Relaxed structures: I4mm BaSrTi2O6(100) [perovskite (110)] on Fd-3m Si(100)

2 cells of BaSrTi2O6(100) on 6 of Si(100), with [001] along [011]; the film is strained by +3.3% and −3.1% in the plane and +0.5% along its normal. The learned potential PET-MAD placed the film on the substrate, for up to three pairs of terminations. DFT then relaxed up to 6 Å on each side of the interface, with the rest of the substrate held and the rest of the film rigid, and the same atoms of each slab alone.

The interface (14 Ba, 12 H, 84 O, 102 Si, 14 Sr and 28 Ti atoms), relaxed in r2SCAN+rVV10:
254
Lattice="7.6806 0 0 0 11.5209 0 0 0 57.6" pbc="T T F"
H 1.923 1.66 6.968
H 5.763 1.66 6.968
H 1.923 5.5 6.968
H 5.763 5.5 6.968
H 1.923 9.34 6.968
H 5.763 9.34 6.968
H 1.915 3.691 8.117
H 5.755 3.691 8.117
H 1.915 7.531 8.117
H 5.755 7.531 8.117
H 1.915 11.371 8.117
H 5.755 11.371 8.117
Si 1.92 2.223 8.341
Si 5.76 2.223 8.341
Si 1.92 6.063 8.341
Si 5.76 6.063 8.341
Si 1.92 9.904 8.341
Si 5.76 9.904 8.341
Si 3.839 1.896 9.632
Si 7.679 1.896 9.632
Si 3.839 5.736 9.632
Si 7.679 5.736 9.632
Si 3.839 9.576 9.632
Si 7.679 9.576 9.632
Si 0 3.818 10.989
Si 3.841 3.818 10.989
Si 0 7.658 10.989
Si 3.841 7.658 10.989
Si 0 11.498 10.989
Si 3.841 11.498 10.989
Si 1.92 0.002 12.345
Si 5.76 0.002 12.345
Si 1.92 3.842 12.345
Si 5.76 3.842 12.345
Si 1.92 7.683 12.345
Si 5.76 7.683 12.345
Si 1.92 1.92 13.7
Si 5.76 1.92 13.7
Si 1.92 5.76 13.7
Si 5.76 5.76 13.7
Si 1.92 9.601 13.7
Si 5.76 9.601 13.7
Si 0 1.92 15.057
Si 3.84 1.92 15.057
Si 0 5.76 15.057
Si 3.84 5.76 15.057
Si 0 9.601 15.057
Si 3.84 9.601 15.057
Si 0 0 16.415
Si 3.84 0 16.415
Si 0 3.84 16.415
Si 3.84 3.84 16.415
Si 0 7.681 16.415
Si 3.84 7.681 16.415
Si 1.92 0 17.773
Si 5.76 0 17.773
Si 1.92 3.84 17.773
Si 5.76 3.84 17.773
Si 1.92 7.681 17.773
Si 5.76 7.681 17.773
Si 1.92 1.92 19.131
Si 5.76 1.92 19.131
Si 1.92 5.76 19.131
Si 5.76 5.76 19.131
Si 1.92 9.601 19.131
Si 5.76 9.601 19.131
Si 0 1.92 20.488
Si 3.84 1.92 20.488
Si 0 5.76 20.488
Si 3.84 5.76 20.488
Si 0 9.601 20.488
Si 3.84 9.601 20.488
Si 0 0 21.846
Si 3.84 0 21.846
Si 0 3.84 21.846
Si 3.84 3.84 21.846
Si 0 7.681 21.846
Si 3.84 7.681 21.846
Si 1.92 0 23.204
Si 5.76 0 23.204
Si 1.92 3.84 23.204
Si 5.76 3.84 23.204
Si 1.92 7.681 23.204
Si 5.76 7.681 23.204
Si 1.92 1.92 24.562
Si 5.76 1.92 24.562
Si 1.92 5.76 24.562
Si 5.76 5.76 24.562
Si 1.92 9.601 24.562
Si 5.76 9.601 24.562
Si 0.005 5.778 25.828
Si 7.664 1.882 25.886
Si 7.68 9.624 25.892
Si 3.849 1.893 25.995
Si 3.837 5.782 25.959
Si 3.846 9.604 26.002
Si 7.638 3.86 27.105
Si 0.052 7.67 27.156
Si 3.85 3.861 27.323
Si 7.656 11.514 27.293
Si 3.842 7.671 27.4
Si 3.857 11.504 27.456
Si 1.811 3.877 28.508
Si 5.843 3.928 28.605
Si 5.905 7.583 28.583
Si 1.83 7.711 28.693
Si 1.837 11.483 28.735
Si 5.835 11.456 28.848
Si 1.24 2.007 29.785
Si 6.485 2.026 29.821
Si 1.158 5.73 29.813
Si 6.559 9.378 29.93
Si 6.388 5.774 30.047
Si 1.337 9.575 30.079
O 1.808 2.352 31.322
O 1.812 5.517 31.345
O 6.011 2.421 31.382
O 6.006 8.943 31.441
Ba 3.925 4.024 32.216
O 3.908 6.997 32.477
O 3.911 1.03 32.58
Ba 3.878 9.782 32.559
O 0.061 0.866 32.715
Sr 0.098 4.012 32.673
Ti 5.862 7 32.675
O 0.117 7.124 32.683
Ti 2.008 6.817 32.8
Ti 1.991 1.19 32.865
Ti 5.83 1.184 32.884
Sr 0.062 9.774 32.965
O 5.854 5.486 33.734
O 2.02 2.567 34.029
O 2.036 5.502 34.031
O 2.073 8.357 34.042
O 5.775 11.173 34.029
O 5.794 2.522 34.08
O 5.75 8.308 34.114
O 2.037 11.212 34.054
O 0.072 4.045 35.325
O 3.928 4.121 35.374
Ba 0.08 1.071 35.548
Ti 5.82 3.949 35.537
Ti 2.017 3.97 35.547
Sr 3.931 6.847 35.508
Ba 0.061 6.863 35.5
Ti 2.017 9.674 35.528
Ti 5.804 9.675 35.538
O 0.071 9.767 35.483
O 3.911 9.842 35.507
Sr 3.907 1.01 35.56
O 2.01 2.588 36.811
O 5.829 2.614 36.825
O 2.012 8.312 36.829
O 1.969 5.409 36.897
O 5.848 5.442 36.852
O 5.817 8.338 36.864
O 1.978 11.194 36.917
O 5.842 11.215 36.904
Ti 2 0.971 38.315
Ti 5.842 0.971 38.315
O 0.068 1.231 38.312
O 3.909 1.164 38.305
Sr 0.08 3.89 38.318
Ba 3.916 3.935 38.315
Ti 2 6.731 38.315
Ti 5.842 6.731 38.315
O 3.909 6.925 38.305
O 0.068 6.991 38.312
Sr 0.08 9.65 38.318
Ba 3.916 9.695 38.315
O 1.998 2.596 39.742
O 5.819 2.595 39.743
O 1.983 5.477 39.683
O 5.835 5.479 39.684
O 1.998 8.356 39.742
O 5.819 8.355 39.743
O 1.983 11.237 39.683
O 5.835 11.239 39.684
Sr 3.921 1.01 41.121
Ba 0.076 1.055 41.118
Ti 2.002 3.851 41.119
Ti 5.84 3.851 41.119
O 0.069 4.044 41.108
O 3.909 4.111 41.115
Ba 0.076 6.815 41.118
Sr 3.921 6.77 41.121
Ti 2.002 9.611 41.119
Ti 5.84 9.611 41.119
O 0.069 9.805 41.108
O 3.909 9.871 41.115
O 1.995 2.599 42.488
O 5.823 2.597 42.486
O 1.978 5.475 42.546
O 5.838 5.476 42.546
O 1.995 8.359 42.488
O 5.823 8.357 42.486
O 1.978 11.236 42.546
O 5.838 11.236 42.546
Ti 2 0.971 43.922
Ti 5.842 0.971 43.922
O 0.068 1.231 43.919
O 3.909 1.164 43.912
Sr 0.08 3.89 43.925
Ba 3.916 3.935 43.922
Ti 2 6.731 43.922
Ti 5.842 6.731 43.922
O 3.909 6.925 43.912
O 0.068 6.991 43.919
Sr 0.08 9.65 43.925
Ba 3.916 9.695 43.922
O 1.998 2.596 45.349
O 5.819 2.595 45.35
O 1.983 5.477 45.289
O 5.835 5.479 45.291
O 1.998 8.356 45.349
O 5.819 8.355 45.35
O 1.983 11.237 45.289
O 5.835 11.239 45.291
Sr 3.928 1.022 46.702
Ba 0.08 1.065 46.708
Ti 2.013 3.949 46.726
O 0.076 3.993 46.737
O 3.901 4.103 46.707
Ba 0.08 6.825 46.708
Sr 3.928 6.782 46.702
Ti 2.013 9.71 46.726
O 0.076 9.753 46.737
O 3.901 9.864 46.707
Ti 5.816 3.844 46.756
Ti 5.816 9.605 46.756
O 2.095 2.457 48.001
O 5.804 5.493 48.003
O 2.095 8.217 48.001
O 5.804 11.253 48.003
O 5.782 2.683 48.197
O 5.782 8.444 48.197
O 1.96 5.273 48.301
O 1.96 11.034 48.301
Sr 0.089 3.905 49.444
Sr 0.089 9.666 49.444
Ti 5.864 0.739 49.509
O 0.04 1.199 49.486
Ti 1.999 1.362 49.477
Ti 5.864 6.5 49.509
O 0.04 6.959 49.486
Ti 1.999 7.122 49.477
O 3.934 1.069 49.638
O 3.934 6.829 49.638
Ba 3.902 3.964 49.71
Ba 3.902 9.725 49.71
O 6.001 5.179 50.646
O 6.001 10.939 50.646
O 1.904 2.653 50.658
O 1.904 8.413 50.658

The strained slab of I4mm BaSrTi2O6(100) [perovskite (110)] alone (14 Ba, 84 O, 14 Sr and 28 Ti atoms), relaxed in r2SCAN+rVV10:
140
Lattice="7.6806 0 0 0 11.5209 0 0 0 33.6" pbc="T T F"
O 5.928 2.659 7.269
O 1.824 5.174 7.277
O 5.928 8.419 7.269
O 1.824 10.934 7.277
Ba 3.922 3.962 8.217
Ba 3.922 9.723 8.217
O 3.89 1.062 8.27
O 3.889 6.823 8.27
Ti 1.961 0.738 8.402
O 0.089 1.164 8.428
Ti 5.822 1.361 8.435
Ti 1.961 6.498 8.401
O 0.089 6.925 8.428
Ti 5.821 7.121 8.435
Sr 0.05 3.916 8.472
Sr 0.05 9.676 8.472
O 5.851 5.253 9.622
O 5.851 11.014 9.622
O 2.031 2.688 9.691
O 2.031 8.449 9.691
O 5.714 2.435 9.925
O 2.025 5.501 9.92
O 5.714 8.195 9.925
O 2.025 11.262 9.921
Sr 3.893 1.021 11.198
Ba 0.061 1.065 11.2
Ti 2.002 3.834 11.151
O 0.065 3.977 11.157
Ti 5.809 3.96 11.194
O 3.909 4.088 11.206
Ba 0.061 6.826 11.2
Sr 3.893 6.781 11.198
Ti 2.002 9.594 11.151
O 0.065 9.738 11.157
Ti 5.809 9.721 11.194
O 3.91 9.848 11.206
O 2.011 2.543 12.518
O 2.011 8.304 12.518
O 5.829 2.625 12.592
O 5.836 5.476 12.574
O 5.829 8.386 12.592
O 5.836 11.236 12.574
O 1.948 5.439 12.663
O 1.948 11.199 12.664
Ti 1.99 0.963 13.998
Ti 5.832 0.963 13.998
O 0.059 1.223 13.995
O 3.899 1.156 13.988
Sr 0.07 3.882 14.001
Ba 3.906 3.927 13.998
Ti 1.99 6.723 13.998
Ti 5.832 6.723 13.998
O 3.899 6.917 13.988
O 0.059 6.983 13.995
Sr 0.07 9.643 14.001
Ba 3.906 9.688 13.998
O 1.988 2.588 15.425
O 5.809 2.587 15.426
O 1.973 5.469 15.365
O 5.825 5.471 15.367
O 1.988 8.348 15.425
O 5.809 8.348 15.426
O 1.973 11.23 15.365
O 5.825 11.232 15.367
Ba 0.066 1.047 16.801
Sr 3.911 1.002 16.804
Ti 1.992 3.843 16.801
Ti 5.83 3.843 16.801
O 0.059 4.037 16.791
O 3.899 4.103 16.798
Ba 0.066 6.808 16.801
Sr 3.911 6.763 16.804
Ti 1.992 9.604 16.801
Ti 5.83 9.604 16.801
O 0.059 9.797 16.791
O 3.899 9.864 16.798
O 1.985 2.591 18.171
O 5.813 2.589 18.169
O 1.968 5.468 18.229
O 5.828 5.468 18.228
O 5.813 8.349 18.169
O 1.985 8.351 18.171
O 1.968 11.228 18.229
O 5.828 11.229 18.228
Ti 1.99 0.963 19.605
Ti 5.832 0.963 19.605
O 0.059 1.223 19.601
O 3.899 1.156 19.594
Sr 0.07 3.882 19.608
Ba 3.906 3.927 19.605
Ti 1.99 6.723 19.605
Ti 5.832 6.723 19.605
O 3.899 6.917 19.594
O 0.059 6.983 19.601
Sr 0.07 9.643 19.608
Ba 3.906 9.688 19.605
O 1.988 2.588 21.032
O 5.809 2.587 21.033
O 1.973 5.469 20.972
O 5.825 5.471 20.974
O 1.988 8.348 21.032
O 5.809 8.348 21.033
O 1.973 11.23 20.972
O 5.825 11.232 20.974
Sr 3.918 1.014 22.385
Ba 0.07 1.057 22.391
Ti 5.806 3.837 22.438
Ti 2.003 3.942 22.409
O 0.067 3.985 22.42
O 3.891 4.096 22.39
Ba 0.07 6.818 22.391
Sr 3.918 6.774 22.385
Ti 5.806 9.597 22.438
O 0.067 9.745 22.42
Ti 2.003 9.702 22.409
O 3.891 9.856 22.39
O 2.085 2.449 23.683
O 5.794 5.485 23.686
O 2.085 8.209 23.683
O 5.794 11.245 23.686
O 5.772 2.676 23.88
O 5.772 8.436 23.88
O 1.95 5.265 23.984
O 1.95 11.026 23.984
Sr 0.079 3.898 25.127
Sr 0.079 9.658 25.127
Ti 5.854 0.732 25.192
O 0.03 1.191 25.169
Ti 1.989 1.354 25.16
Ti 5.854 6.492 25.192
O 0.03 6.952 25.169
Ti 1.989 7.115 25.16
O 3.924 1.061 25.321
O 3.924 6.822 25.321
Ba 3.892 3.956 25.393
Ba 3.892 9.717 25.393
O 1.894 2.645 26.341
O 5.991 5.171 26.328
O 1.894 8.405 26.341
O 5.991 10.931 26.328
